Relaxed structures from a DFT study of these cases:
- the Si-B pair (Si on Cu's site and interstitial B) in Cu (Fm-3m); 108-site supercell
- Si on Cu's site in Cu (Fm-3m); 108-site supercell
- interstitial B in Cu (Fm-3m); 108-site supercell

They can include metastable forms, forms that only their symmetry keeps from distorting, and reference structures, such as a clean host or a free molecule. Many lattices were held, and may come from another functional. Learned potentials proposed many of the starting structures, and made any amorphous part.

A supercell with Si in place of Cu and interstitial B (1 B, 107 Cu and 1 Si atoms), relaxed in r2SCAN:
109
Lattice="0 0 10.7158 10.7158 0 0 0 10.7158 0" pbc="T T T"
B 7.144 0 1.589
Cu 1.786 0 1.792
Cu 5.192 0 1.848
Cu 9.096 0 1.848
Cu 0.028 1.814 1.785
Cu 3.544 1.814 1.785
Cu 7.144 1.952 1.848
Cu 1.786 3.589 1.78
Cu 5.33 3.6 1.785
Cu 8.958 3.6 1.785
Cu 0.017 5.358 1.78
Cu 3.555 5.358 1.78
Cu 7.144 5.358 1.792
Cu 1.786 7.127 1.78
Cu 5.33 7.116 1.785
Cu 8.958 7.116 1.785
Cu 7.144 8.764 1.848
Cu 0.028 8.902 1.785
Cu 3.544 8.902 1.785
Cu 0.051 0 3.613
Cu 3.521 0 3.613
Cu 7.144 0 3.607
Cu 1.786 1.809 3.581
Cu 5.33 1.814 3.592
Cu 8.958 1.814 3.592
Cu 0.016 3.588 3.577
Cu 3.556 3.588 3.577
Cu 7.144 3.623 3.613
Cu 1.786 5.358 3.577
Cu 5.335 5.358 3.581
Cu 8.953 5.358 3.581
Cu 0.016 7.128 3.577
Cu 3.556 7.128 3.577
Cu 7.144 7.093 3.613
Cu 1.786 8.907 3.581
Cu 5.33 8.902 3.592
Cu 8.958 8.902 3.592
Cu 1.786 0 5.38
Cu 5.342 0 5.359
Cu 8.946 0 5.359
Cu 0.017 1.801 5.361
Cu 3.555 1.801 5.361
Cu 7.144 1.802 5.359
Cu 1.786 3.585 5.368
Cu 5.343 3.589 5.361
Cu 8.945 3.589 5.361
Cu 0.013 5.358 5.368
Cu 3.558 5.358 5.368
Cu 7.144 5.358 5.38
Cu 1.786 7.13 5.368
Cu 5.343 7.127 5.361
Cu 8.945 7.127 5.361
Cu 0.017 8.915 5.361
Cu 3.555 8.915 5.361
Cu 7.144 8.914 5.359
Cu 0.013 0 7.128
Cu 3.559 0 7.128
Cu 7.144 0 7.095
Cu 1.786 1.798 7.145
Cu 5.34 1.804 7.121
Cu 8.948 1.804 7.121
Cu 0.01 3.582 7.147
Cu 3.562 3.582 7.147
Cu 7.144 3.585 7.128
Cu 1.786 5.358 7.15
Cu 5.346 5.358 7.145
Cu 8.942 5.358 7.145
Cu 0.01 7.134 7.147
Cu 3.562 7.134 7.147
Cu 7.144 7.131 7.128
Cu 1.786 8.918 7.145
Cu 5.34 8.912 7.121
Cu 8.948 8.912 7.121
Cu 1.786 0 8.91
Cu 5.311 0 8.871
Cu 8.977 0 8.871
Cu 0.004 1.795 8.924
Cu 3.567 1.795 8.924
Cu 7.144 1.833 8.871
Cu 1.786 3.579 8.927
Cu 5.348 3.576 8.924
Cu 8.939 3.576 8.924
Cu 0.007 5.358 8.927
Cu 3.565 5.358 8.927
Cu 7.144 5.358 8.91
Cu 1.786 7.137 8.927
Cu 5.348 7.139 8.924
Cu 8.939 7.139 8.924
Cu 0.004 8.92 8.924
Cu 3.567 8.92 8.924
Cu 7.144 8.883 8.871
Si 7.144 0 10.338
Cu 0.039 0 10.7
Cu 3.533 0 10.7
Cu 1.786 1.804 10.704
Cu 5.374 1.77 10.713
Cu 8.913 1.77 10.713
Cu 0 3.572 10.707
Cu 3.572 3.572 10.707
Cu 7.144 3.611 10.7
Cu 1.786 5.358 10.704
Cu 5.34 5.358 10.704
Cu 8.948 5.358 10.704
Cu 0 7.144 10.707
Cu 3.572 7.144 10.707
Cu 7.144 7.105 10.7
Cu 1.786 8.912 10.704
Cu 5.374 8.946 10.713
Cu 8.913 8.946 10.713

A supercell with Si in place of Cu and interstitial B (1 B, 107 Cu and 1 Si atoms), relaxed in r2SCAN:
109
Lattice="0 0 10.7158 10.7158 0 0 0 10.7158 0" pbc="T T T"
Cu 1.833 0.04 1.794
Cu 5.341 0.023 1.778
Cu 8.911 0.102 1.767
Cu 0.016 1.806 1.787
Cu 3.578 1.804 1.788
Cu 7.121 1.803 1.778
Cu 1.8 3.569 1.789
Cu 5.34 3.566 1.788
Cu 8.93 3.572 1.786
Cu 0.034 5.318 1.786
Cu 3.575 5.343 1.789
Cu 7.104 5.31 1.794
Cu 8.913 6.933 1.769
Cu 1.825 7.109 1.786
Cu 5.338 7.128 1.787
Cu 0.21 8.947 1.769
Cu 3.572 8.93 1.786
Cu 7.042 8.948 1.767
B 9.013 8.846 1.87
Cu 0.008 0.004 3.58
Cu 3.578 0.015 3.584
Cu 7.131 0.013 3.613
Cu 1.79 1.793 3.581
Cu 5.35 1.794 3.579
Cu 8.931 1.806 3.588
Cu 0.014 3.57 3.586
Cu 3.567 3.576 3.584
Cu 7.129 3.565 3.584
Cu 8.93 5.318 3.606
Cu 1.786 5.358 3.579
Cu 5.351 5.354 3.581
Cu 3.574 7.129 3.586
Cu 7.14 7.136 3.58
Cu 10.707 7.153 3.563
Cu 1.825 8.93 3.606
Cu 5.338 8.929 3.588
Cu 8.913 8.947 3.782
Cu 1.793 0.008 5.365
Cu 5.339 0.01 5.366
Cu 8.938 0.04 5.405
Cu 0.01 1.793 5.362
Cu 3.566 1.797 5.362
Cu 7.134 1.805 5.366
Cu 1.789 3.578 5.361
Cu 5.347 3.578 5.362
Cu 8.933 3.569 5.372
Cu 0.007 5.358 5.358
Cu 3.566 5.355 5.361
Cu 7.136 5.351 5.365
Cu 1.786 7.136 5.358
Cu 5.351 7.134 5.362
Cu 8.93 7.109 5.397
Cu 0.034 8.93 5.397
Cu 3.575 8.927 5.372
Cu 7.104 8.922 5.405
Cu 3.569 0.011 7.141
Cu 7.127 0.017 7.125
Cu 1.79 1.797 7.138
Cu 5.343 1.801 7.14
Cu 0.012 3.576 7.139
Cu 3.565 3.579 7.137
Cu 7.133 3.575 7.141
Cu 8.933 5.343 7.147
Cu 1.789 5.355 7.138
Cu 5.347 5.354 7.138
Cu 0.014 7.129 7.146
Cu 3.567 7.132 7.139
Cu 1.8 8.927 7.147
Cu 8.93 8.93 7.144
Cu 0.012 0.015 7.15
Cu 8.932 1.804 7.15
Cu 7.129 7.132 7.15
Cu 5.34 8.928 7.15
Cu 1.794 0.01 8.911
Cu 5.346 0.014 8.918
Cu 8.922 0.023 8.912
Cu 0.007 1.794 8.922
Cu 3.568 1.801 8.915
Cu 7.13 1.798 8.918
Cu 1.79 3.578 8.919
Cu 5.343 3.576 8.915
Cu 8.932 3.566 8.912
Cu 7.134 5.35 8.911
Cu 0.01 5.354 8.923
Cu 3.566 5.354 8.919
Cu 1.79 7.134 8.923
Cu 5.35 7.137 8.922
Cu 8.931 7.128 8.91
Cu 0.016 8.929 8.91
Cu 3.578 8.928 8.912
Cu 7.121 8.938 8.912
Cu 8.911 8.948 10.614
Cu 0.041 0.013 10.703
Cu 3.553 0.017 10.699
Si 7.102 0.042 10.674
Cu 1.794 1.805 10.706
Cu 5.346 1.798 10.702
Cu 8.922 1.803 10.693
Cu 0.012 3.565 10.701
Cu 3.569 3.575 10.705
Cu 7.127 3.591 10.699
Cu 5.339 5.35 10.706
Cu 8.938 5.31 10.676
Cu 1.793 5.351 10.708
Cu 0.008 7.136 10.712
Cu 3.578 7.132 10.701
Cu 7.131 7.103 10.703
Cu 1.833 8.922 10.676
Cu 5.341 8.938 10.693

A supercell with Si in place of Cu and interstitial B (1 B, 107 Cu and 1 Si atoms), relaxed in r2SCAN:
109
Lattice="0 0 10.7158 10.7158 0 0 0 10.7158 0" pbc="T T T"
Si 7.18 0 0.04
Cu 10.709 0 0.027
Cu 1.772 1.81 0.013
Cu 5.374 1.793 0.013
Cu 8.929 1.793 0.014
Cu 3.573 3.603 0.029
Cu 7.152 3.601 0.008
Cu 10.708 3.578 0.007
Cu 1.772 5.358 0.012
Cu 5.364 5.358 0.015
Cu 8.94 5.358 0.008
Cu 3.573 7.112 0.029
Cu 7.152 7.115 0.008
Cu 10.708 7.137 0.007
Cu 1.772 8.906 0.013
Cu 5.374 8.923 0.013
Cu 8.929 8.923 0.014
Cu 3.547 0 0.145
Cu 1.758 0 1.824
Cu 5.386 0 1.814
Cu 8.926 0 1.793
Cu 3.573 1.814 1.816
Cu 7.151 1.791 1.788
Cu 10.71 1.799 1.797
Cu 1.778 3.582 1.794
Cu 5.365 3.578 1.795
Cu 8.933 3.579 1.795
Cu 3.569 5.358 1.804
Cu 7.151 5.358 1.803
Cu 10.711 5.358 1.794
Cu 1.778 7.134 1.794
Cu 5.365 7.138 1.795
Cu 8.933 7.137 1.795
Cu 3.573 8.902 1.816
Cu 7.151 8.925 1.788
Cu 10.71 8.917 1.797
Cu 3.573 0 3.572
Cu 7.16 0 3.594
Cu 10.698 0 3.569
Cu 1.773 1.803 3.574
Cu 5.37 1.802 3.572
Cu 8.932 1.798 3.572
Cu 3.569 3.59 3.573
Cu 7.151 3.578 3.572
Cu 10.711 3.582 3.575
Cu 1.775 5.358 3.574
Cu 5.365 5.358 3.575
Cu 8.931 5.358 3.575
Cu 3.569 7.126 3.573
Cu 7.151 7.138 3.572
Cu 10.711 7.134 3.575
Cu 1.773 8.913 3.574
Cu 5.37 8.913 3.572
Cu 8.932 8.918 3.572
Cu 1.755 0 5.323
Cu 5.378 0 5.324
Cu 8.939 0 5.344
Cu 3.571 1.817 5.326
Cu 3.568 5.358 5.343
Cu 3.571 8.899 5.326
Cu 7.15 1.803 5.353
Cu 10.712 1.795 5.351
Cu 1.778 3.58 5.351
Cu 5.362 3.58 5.353
Cu 8.931 3.58 5.351
Cu 7.149 5.358 5.351
Cu 10.709 5.358 5.35
Cu 1.778 7.136 5.351
Cu 5.362 7.136 5.353
Cu 8.931 7.135 5.351
Cu 7.15 8.913 5.353
Cu 10.712 8.92 5.351
Cu 3.568 0 6.976
Cu 7.175 0 7.099
Cu 10.686 0 7.121
Cu 1.777 1.798 7.132
Cu 5.366 1.796 7.139
Cu 8.933 1.802 7.131
Cu 3.569 3.603 7.116
Cu 7.148 3.578 7.137
Cu 10.713 3.58 7.132
Cu 1.771 5.358 7.127
Cu 5.368 5.358 7.128
Cu 8.931 5.358 7.129
Cu 3.569 7.113 7.116
Cu 7.148 7.138 7.137
Cu 10.713 7.136 7.132
Cu 1.777 8.917 7.132
Cu 5.366 8.92 7.139
Cu 8.933 8.913 7.131
Cu 1.635 0 8.927
B 3.578 0 8.911
Cu 5.53 0 8.946
Cu 8.928 0 8.937
Cu 7.179 1.813 8.934
Cu 10.685 1.813 8.927
Cu 3.575 1.942 8.935
Cu 1.759 3.604 8.927
Cu 5.385 3.605 8.93
Cu 8.933 3.586 8.926
Cu 3.568 5.358 8.927
Cu 7.16 5.358 8.92
Cu 10.704 5.358 8.925
Cu 1.759 7.112 8.927
Cu 5.385 7.111 8.93
Cu 8.933 7.13 8.926
Cu 3.575 8.774 8.935
Cu 7.179 8.903 8.934
Cu 10.685 8.903 8.927
